Crystal record: Sr2NaO2I (R-3m)

Sr2NaO2I was built from Sr2AgO2Br (R-3m; itself a constructed crystal) by replacing Br by I, then replacing Ag by Na.

How was it computed?
We optimised the atoms and lattice with plane-wave PBEsol in VASP, keeping the symmetry. We then ran G0W0@r2SCAN (VASP) on the result. For comparison we relaxed it with the machine-learned potential SevenNet-l3i5.

Computing times, on virtual CPUs of a shared Intel Xeon server
Method | k-points | One run
PBEsol (VASP) | 7×7×7 | 2.1 min on 1 CPU
r2SCAN (VASP) | 7×7×7 | 2.1 min on 4 CPUs
MGGAC (VASP) | 7×7×7 | 6.9 min on 1 CPU
HSEsol (VASP) | 4×4×4 | 3.2 min on 16 CPUs
HSE06 (VASP) | 4×4×4 | 3 min on 16 CPUs
G0W0@r2SCAN (VASP) | 4×4×4 | 26 min on 16 CPUs
evGW@r2SCAN (VASP) | 3×3×3 | 11 min on 16 CPUs
SevenNet-l3i5 | n/a | under 1 s on 1 CPU
One run is the wall time to compute the 6-atom cell from scratch, at fixed geometry with those k-points, plus any analysis of its bands, orbitals and charges, which differs between methods.

The G0W0@r2SCAN gap is rough, as its basis and k-mesh aren't fully converged. Spin-orbit coupling is left out of the properties listed below, though the crystal holds I. The formation energy's elemental references include the I2 molecule.

Where are the atoms?
The crystal is trigonal (R-3m). Its primitive cell in extended XYZ format, in Å:
6
Lattice="1.9771 3.4244 0 -1.9771 3.4244 0 0 -2.2829 11.0126" pbc="T T T"
O 0 0 2.166
O 0 4.566 8.847
I 0 2.283 5.506
Sr 0 0 8.035
Sr 0 4.566 2.978
Na 0 0 0

What is known of its stability?
At 0 K, PBEsol finds no imaginary vibration at the zone centre.

What does the calculation predict?
Property | PBEsol | G0W0@r2SCAN | SevenNet-l3i5
Band gap (eV) | 1.39 | 3.40 | n/a
Formation energy (eV/atom) | −2.122 | n/a | −2.058
Volume per atom (Å³) | 24.85 | n/a | 26.39
Mean static permittivity | 12.1 | n/a | n/a
Bulk modulus (GPa) | 45 | n/a | 38

In PBEsol the gap is direct; the valence edge is mainly I p; the conduction edge is mainly O p and Na s. evGW@r2SCAN tends to overestimate gaps. The self-consistent evGW@r2SCAN in the program VASP gives a band gap of 3.84 eV.